Relaxed structures from a DFT study of pyridine adsorbed on 4H-SiC(0001), with one OH on each top Si atom

They can include metastable forms and reference structures, such as a clean host or a free molecule. Learned potentials proposed many of the starting structures, and made any amorphous part.

A slab (C53H29NO12Si48), relaxed in r2SCAN+rVV10 with the first 36 atoms held:
143
Lattice="10.6518 0 0 -5.3259 9.2248 0 0 0 32" pbc="T T F"
H 0 0 5
H 5.326 0 5
H 2.663 1.538 5
H 7.989 1.538 5
H 0 3.075 5
H 5.326 3.075 5
H -2.663 4.613 5
H 2.663 4.613 5
H 0 6.15 5
H 5.326 6.15 5
H -2.663 7.688 5
H 2.663 7.688 5
C 0 0 6.098
C 5.326 0 6.098
C 2.663 1.537 6.098
C 7.989 1.537 6.098
C 0 3.075 6.098
C 5.326 3.075 6.098
C -2.663 4.612 6.098
C 2.663 4.612 6.098
C 0 6.15 6.098
C 5.326 6.15 6.098
C -2.663 7.687 6.098
C 2.663 7.687 6.098
Si 3.551 0 6.729
Si 8.877 0 6.729
Si 0.888 1.537 6.729
Si 6.213 1.537 6.729
Si -1.775 3.075 6.729
Si 3.551 3.075 6.729
Si 0.888 4.612 6.729
Si 6.213 4.612 6.729
Si -1.775 6.15 6.729
Si 3.551 6.15 6.729
Si -4.438 7.687 6.729
Si 0.888 7.687 6.729
C 3.55 0.001 8.617
C 8.877 0.001 8.616
C 0.887 1.538 8.618
C 6.213 1.535 8.617
C -1.775 3.076 8.617
C 3.55 3.076 8.615
C 0.887 4.612 8.617
C 6.214 4.611 8.617
C -1.775 6.151 8.617
C 3.551 6.151 8.616
C -4.438 7.686 8.617
C 0.887 7.685 8.617
Si 2.663 1.54 9.245
Si 7.989 1.538 9.245
Si -0.001 3.075 9.249
Si 5.326 3.073 9.244
Si -2.662 4.614 9.248
Si 2.663 4.614 9.245
Si -0.001 6.148 9.248
Si 5.326 6.148 9.245
Si -2.662 7.689 9.247
Si 2.663 7.689 9.245
Si -5.326 9.224 9.245
Si -0.001 9.222 9.247
C 2.662 1.543 11.128
C 7.989 1.54 11.127
C -0.002 3.073 11.134
C 5.325 3.07 11.125
C -2.662 4.617 11.133
C 2.663 4.616 11.126
C -0.001 6.145 11.133
C 5.326 6.146 11.127
C -2.662 7.692 11.132
C 2.663 7.693 11.127
C -0.001 9.219 11.132
C 5.326 9.221 11.128
Si 1.775 0.007 11.762
Si 7.101 0.006 11.764
Si 4.438 1.531 11.762
Si 9.764 1.532 11.764
Si 1.775 3.083 11.764
Si 7.1 3.078 11.759
Si -0.887 4.61 11.778
Si 4.438 4.606 11.76
Si -3.551 6.157 11.765
Si 1.776 6.156 11.761
Si -0.887 7.678 11.772
Si 4.438 7.681 11.76
C 7.104 3.086 13.643
C 1.784 6.166 13.644
C 1.78 0.018 13.653
C 7.105 0.016 13.658
C 4.441 1.521 13.653
C 9.769 1.522 13.655
C 1.78 3.094 13.657
C -0.884 4.602 13.68
C 4.445 4.595 13.651
C -3.547 6.168 13.657
C -0.882 7.669 13.668
C 4.445 7.673 13.651
Si 2.674 1.559 14.26
Si 8 1.558 14.262
Si 0.011 3.058 14.27
Si 5.338 3.055 14.257
Si -2.663 4.625 14.267
Si 2.676 4.636 14.258
Si 0.022 6.136 14.299
Si 5.335 6.132 14.261
Si -2.653 7.707 14.263
Si 2.676 7.704 14.258
Si -5.314 9.206 14.259
Si 0.01 9.208 14.268
O 2.765 1.641 15.913
O 8.103 1.642 15.912
O 0.113 2.958 15.92
O 5.425 2.982 15.909
O -2.649 4.653 15.908
O 2.756 4.732 15.911
O 0.261 6.118 15.914
O 5.413 6.052 15.914
O -2.581 7.809 15.917
O 2.799 7.791 15.908
O -5.215 9.12 15.912
O 0.098 9.155 15.92
H 1.966 2.034 16.299
H 7.32 2.052 16.312
H -0.701 2.602 16.312
H 4.635 2.58 16.302
H 7.186 5.019 16.283
H 1.976 5.207 16.252
H 4.605 5.67 16.294
H 1.983 8.11 16.323
H -3.382 8.231 16.272
H 4.636 8.734 16.303
H -0.706 8.792 16.321
H -0.407 5.987 16.65
N -1.075 5.584 18.172
H -2.719 6.812 18.166
H 0.47 4.232 18.272
C -2.268 5.949 18.644
C -0.489 4.509 18.701
C -1.067 3.754 19.712
C -2.922 5.259 19.654
H 6.758 5.59 19.996
H -0.555 2.882 20.1
C -2.31 4.135 20.195
H 7.853 3.562 20.974

A slab (C53H29NO12Si48), relaxed in r2SCAN+rVV10 with the first 36 atoms held:
143
Lattice="10.6518 0 0 -5.3259 9.2248 0 0 0 32" pbc="T T F"
H 0 0 5
H 5.326 0 5
H 2.663 1.538 5
H 7.989 1.538 5
H 0 3.075 5
H 5.326 3.075 5
H -2.663 4.613 5
H 2.663 4.613 5
H 0 6.15 5
H 5.326 6.15 5
H -2.663 7.688 5
H 2.663 7.688 5
C 0 0 6.098
C 5.326 0 6.098
C 2.663 1.537 6.098
C 7.989 1.537 6.098
C 0 3.075 6.098
C 5.326 3.075 6.098
C -2.663 4.612 6.098
C 2.663 4.612 6.098
C 0 6.15 6.098
C 5.326 6.15 6.098
C -2.663 7.687 6.098
C 2.663 7.687 6.098
Si 3.551 0 6.729
Si 8.877 0 6.729
Si 0.888 1.537 6.729
Si 6.213 1.537 6.729
Si -1.775 3.075 6.729
Si 3.551 3.075 6.729
Si 0.888 4.612 6.729
Si 6.213 4.612 6.729
Si -1.775 6.15 6.729
Si 3.551 6.15 6.729
Si -4.438 7.687 6.729
Si 0.888 7.687 6.729
C 3.551 0.001 8.615
C 8.877 0.001 8.617
C 0.888 1.536 8.617
C 6.215 1.536 8.617
C -1.775 3.076 8.617
C 3.551 3.076 8.616
C 0.888 4.61 8.617
C 6.215 4.611 8.617
C -1.775 6.151 8.617
C 3.551 6.15 8.615
C -4.439 7.687 8.618
C 0.888 7.685 8.617
Si -0.001 0 9.248
Si 2.664 1.538 9.245
Si 7.99 1.539 9.248
Si -0.001 3.073 9.248
Si 5.327 3.073 9.245
Si -2.662 4.614 9.247
Si 2.663 4.614 9.245
Si 0 6.147 9.247
Si 5.327 6.148 9.245
Si -2.663 7.689 9.245
Si 2.664 7.688 9.245
Si 0 9.222 9.244
C 2.664 1.541 11.126
C 7.991 1.542 11.133
C 0 3.07 11.132
C 5.327 3.07 11.127
C -2.661 4.616 11.131
C 2.664 4.617 11.127
C 0 6.143 11.132
C 5.327 6.146 11.128
C -2.663 7.692 11.128
C 2.664 7.689 11.127
C 0 9.219 11.125
C 5.325 9.223 11.134
Si 1.776 0.007 11.763
Si 7.101 0.003 11.758
Si -0.886 1.534 11.778
Si 4.439 1.53 11.759
Si 1.777 3.08 11.761
Si 7.101 3.081 11.765
Si -0.886 4.603 11.771
Si 4.439 4.606 11.76
Si -3.55 6.156 11.762
Si 1.775 6.155 11.764
Si -0.888 7.68 11.762
Si 4.439 7.681 11.763
C 7.104 0.01 13.642
C 1.785 3.091 13.644
C 1.781 0.018 13.656
C -0.882 1.527 13.681
C 4.446 1.52 13.65
C 7.106 3.092 13.657
C -0.881 4.594 13.668
C 4.446 4.597 13.651
C -3.544 6.167 13.654
C 1.78 6.165 13.658
C -0.883 7.671 13.653
C 4.444 7.671 13.654
Si 7.99 1.549 14.266
Si 2.677 1.56 14.258
Si 0.023 3.062 14.297
Si 5.336 3.056 14.261
Si -2.651 4.631 14.264
Si 2.677 4.629 14.258
Si 0.011 6.133 14.268
Si 5.339 6.131 14.259
Si -2.651 7.708 14.26
Si 2.675 7.707 14.262
Si -5.313 9.206 14.268
Si 0.013 9.204 14.257
O 8.005 1.573 15.907
O 2.758 1.657 15.91
O 0.267 3.048 15.914
O 5.414 2.976 15.914
O -2.577 4.731 15.917
O 2.801 4.715 15.908
O 5.437 6.043 15.912
O 0.099 6.081 15.92
O -2.559 7.79 15.913
O 2.779 7.79 15.912
O -5.209 9.102 15.917
O 0.101 9.132 15.909
H 7.188 1.933 16.285
H 1.981 2.134 16.254
H 4.606 2.593 16.294
H 1.985 5.033 16.323
H 7.273 5.144 16.277
H -0.707 5.721 16.322
H 4.636 5.657 16.302
H -3.36 8.18 16.299
H 1.999 8.203 16.314
H -0.69 8.73 16.302
H 4.628 8.746 16.31
H -0.403 2.946 16.648
H 0.465 1.161 18.205
N -1.086 2.51 18.175
H 7.91 3.722 18.223
C -0.521 1.38 18.602
C 8.343 2.808 18.615
C 9.499 0.498 19.467
C 7.634 1.992 19.484
H 6.638 2.273 19.801
H 4.669 8.81 19.77
C 8.222 0.809 19.912
H 7.691 0.138 20.577

A slab (C53H29NO12Si48), relaxed in r2SCAN+rVV10 with the first 36 atoms held:
143
Lattice="10.6518 0 0 -5.3259 9.2248 0 0 0 32" pbc="T T F"
H 0 0 5
H 5.326 0 5
H 2.663 1.538 5
H 7.989 1.538 5
H 0 3.075 5
H 5.326 3.075 5
H -2.663 4.613 5
H 2.663 4.613 5
H 0 6.15 5
H 5.326 6.15 5
H -2.663 7.688 5
H 2.663 7.688 5
C 0 0 6.098
C 5.326 0 6.098
C 2.663 1.537 6.098
C 7.989 1.537 6.098
C 0 3.075 6.098
C 5.326 3.075 6.098
C -2.663 4.612 6.098
C 2.663 4.612 6.098
C 0 6.15 6.098
C 5.326 6.15 6.098
C -2.663 7.687 6.098
C 2.663 7.687 6.098
Si 3.551 0 6.729
Si 8.877 0 6.729
Si 0.888 1.537 6.729
Si 6.213 1.537 6.729
Si -1.775 3.075 6.729
Si 3.551 3.075 6.729
Si 0.888 4.612 6.729
Si 6.213 4.612 6.729
Si -1.775 6.15 6.729
Si 3.551 6.15 6.729
Si -4.438 7.687 6.729
Si 0.888 7.687 6.729
C 3.551 0.001 8.617
C 8.877 0.001 8.617
C 0.888 1.536 8.617
C 6.214 1.536 8.617
C -1.775 3.076 8.617
C 3.551 3.076 8.617
C 0.888 4.611 8.617
C 6.213 4.611 8.617
C -1.775 6.151 8.617
C 3.551 6.151 8.617
C -4.438 7.686 8.617
C 0.888 7.686 8.617
Si 2.663 1.539 9.246
Si 7.989 1.539 9.246
Si 0 3.073 9.246
Si 5.326 3.073 9.246
Si -2.663 4.614 9.245
Si 2.663 4.614 9.246
Si 0 6.148 9.246
Si 5.326 6.148 9.246
Si -2.663 7.689 9.246
Si 2.663 7.689 9.246
Si -5.326 9.223 9.246
Si 0 9.223 9.246
C 2.663 1.542 11.13
C 7.989 1.542 11.129
C 0 3.07 11.129
C 5.326 3.07 11.129
C -2.663 4.617 11.128
C 2.663 4.617 11.13
C 0.001 6.146 11.129
C 5.326 6.145 11.129
C -2.662 7.692 11.129
C 2.663 7.692 11.13
C 0 9.22 11.13
C 5.326 9.22 11.13
Si 1.776 0.006 11.765
Si 7.101 0.006 11.764
Si 4.439 1.531 11.764
Si 9.764 1.531 11.765
Si 1.776 3.081 11.764
Si 7.101 3.081 11.762
Si -0.887 4.606 11.762
Si 4.439 4.606 11.765
Si -3.55 6.157 11.763
Si 1.776 6.156 11.765
Si -0.887 7.681 11.764
Si 4.439 7.681 11.765
C 1.781 0.017 13.657
C 7.107 0.017 13.656
C 4.444 1.521 13.657
C 9.77 1.521 13.658
C 1.781 3.091 13.655
C 7.106 3.091 13.652
C -0.881 4.596 13.652
C 4.444 4.596 13.658
C -3.545 6.167 13.652
C 1.781 6.167 13.657
C -0.882 7.67 13.657
C 4.444 7.67 13.657
Si 2.675 1.557 14.265
Si 8 1.558 14.264
Si 0.012 3.057 14.263
Si 5.339 3.056 14.263
Si -2.651 4.632 14.258
Si 2.675 4.632 14.267
Si 0.012 6.129 14.265
Si 5.339 6.13 14.268
Si -2.65 7.705 14.264
Si 2.676 7.707 14.265
Si -5.314 9.205 14.267
Si 0.012 9.205 14.265
O 2.774 1.638 15.915
O 8.09 1.635 15.915
O 0.12 2.986 15.913
O 5.448 2.983 15.913
O -2.528 4.695 15.899
O 2.768 4.706 15.915
O 0.115 6.054 15.915
O 5.461 6.067 15.912
O -2.545 7.784 15.914
O 2.774 7.788 15.915
O -5.215 9.125 15.917
O 0.108 9.126 15.916
H 1.973 2.011 16.316
H 7.301 2.04 16.309
H 4.644 2.633 16.328
H -0.699 2.68 16.334
H 1.971 5.09 16.314
H -0.678 5.677 16.332
H -3.358 8.124 16.321
H 1.976 8.169 16.315
H 4.642 8.737 16.317
H -0.695 8.751 16.313
H 7.33 5.013 16.36
H 4.694 5.682 16.36
H 6.754 2.799 18.753
C 7.544 3.544 18.816
N 7.145 4.817 18.823
H 9.135 2.1 18.855
C -1.776 3.152 18.873
C -0.8 4.137 18.938
C -2.557 5.752 18.893
H -2.901 6.782 18.892
H 0.251 3.873 18.97
C -1.198 5.467 18.953
H -0.473 6.27 19

A slab (C53H29NO12Si48), relaxed in r2SCAN+rVV10 with the first 36 atoms held:
143
Lattice="10.6518 0 0 -5.3259 9.2248 0 0 0 32" pbc="T T F"
H 0 0 5
H 5.326 0 5
H 2.663 1.538 5
H 7.989 1.538 5
H 0 3.075 5
H 5.326 3.075 5
H -2.663 4.613 5
H 2.663 4.613 5
H 0 6.15 5
H 5.326 6.15 5
H -2.663 7.688 5
H 2.663 7.688 5
C 0 0 6.098
C 5.326 0 6.098
C 2.663 1.537 6.098
C 7.989 1.537 6.098
C 0 3.075 6.098
C 5.326 3.075 6.098
C -2.663 4.612 6.098
C 2.663 4.612 6.098
C 0 6.15 6.098
C 5.326 6.15 6.098
C -2.663 7.687 6.098
C 2.663 7.687 6.098
Si 3.551 0 6.729
Si 8.877 0 6.729
Si 0.888 1.537 6.729
Si 6.213 1.537 6.729
Si -1.775 3.075 6.729
Si 3.551 3.075 6.729
Si 0.888 4.612 6.729
Si 6.213 4.612 6.729
Si -1.775 6.15 6.729
Si 3.551 6.15 6.729
Si -4.438 7.687 6.729
Si 0.888 7.687 6.729
C 3.551 0.001 8.617
C 8.877 0.001 8.616
C 0.889 1.536 8.617
C 6.213 1.535 8.617
C -1.775 3.076 8.616
C 3.551 3.076 8.617
C 0.887 4.612 8.617
C 6.214 4.61 8.617
C -1.775 6.151 8.618
C 3.551 6.151 8.615
C -4.437 7.686 8.617
C 0.888 7.686 8.617
Si 2.664 1.539 9.247
Si 7.989 1.539 9.245
Si 0 3.074 9.245
Si 5.326 3.072 9.247
Si -2.663 4.613 9.245
Si 2.663 4.614 9.245
Si -0.001 6.15 9.248
Si 5.326 6.148 9.244
Si -2.661 7.689 9.248
Si 2.663 7.688 9.245
Si -5.325 9.223 9.245
Si -0.001 9.223 9.248
C 2.665 1.541 11.131
C 7.99 1.542 11.127
C 0.001 3.071 11.127
C 5.326 3.069 11.132
C -2.662 4.614 11.127
C 2.663 4.617 11.128
C -0.001 6.148 11.134
C 5.326 6.144 11.125
C -2.661 7.692 11.133
C 2.664 7.691 11.126
C 0 9.22 11.133
C 5.327 9.22 11.127
Si 1.775 0.006 11.765
Si 7.103 0.006 11.762
Si 4.44 1.529 11.771
Si 9.765 1.531 11.76
Si 1.776 3.082 11.761
Si 7.101 3.08 11.764
Si -0.888 4.606 11.763
Si 4.438 4.606 11.762
Si -3.551 6.153 11.759
Si 1.776 6.157 11.763
Si -0.886 7.685 11.778
Si 4.439 7.68 11.76
C 7.11 0.016 13.645
C -3.547 6.16 13.643
C 1.78 0.017 13.657
C 4.445 1.519 13.668
C 9.771 1.522 13.65
C 1.781 3.093 13.653
C 7.106 3.091 13.659
C -0.882 4.596 13.654
C 4.443 4.596 13.653
C 1.782 6.168 13.656
C -0.882 7.677 13.681
C 4.446 7.67 13.651
Si 2.674 1.557 14.262
Si 8.003 1.554 14.258
Si 0.013 3.056 14.258
Si 5.337 3.059 14.268
Si -2.651 4.632 14.262
Si 2.675 4.633 14.259
Si 0.013 6.131 14.267
Si 5.339 6.13 14.258
Si -2.661 7.7 14.268
Si 2.677 7.71 14.258
Si -5.315 9.206 14.261
Si 0.023 9.212 14.298
O 8.128 1.64 15.908
O 2.75 1.658 15.914
O 0.111 2.968 15.911
O 5.425 3.007 15.92
O -2.545 4.717 15.913
O 2.768 4.715 15.912
O 0.116 6.024 15.916
O 5.428 6.058 15.91
O -2.643 7.724 15.908
O 2.76 7.804 15.911
O -5.237 9.128 15.914
O 0.266 9.198 15.916
H 7.312 1.956 16.326
H 1.943 2.062 16.276
H -0.689 2.579 16.301
H 4.616 2.654 16.323
H 1.967 5.104 16.3
H 7.327 5.132 16.314
H -0.699 5.667 16.306
H 4.636 5.659 16.304
H -3.455 8.09 16.291
H 1.982 8.275 16.261
H 4.609 8.744 16.296
H -0.407 9.124 16.645
H 0.319 7.256 18.184
N -1.128 8.714 18.19
H 2.632 0.816 18.274
C -0.66 7.524 18.567
C -2.339 9.076 18.617
C -1.379 6.642 19.361
C -3.132 8.265 19.416
H -0.959 5.68 19.623
H -4.114 8.601 19.723
C -2.646 7.018 19.787
H -3.245 6.351 20.395
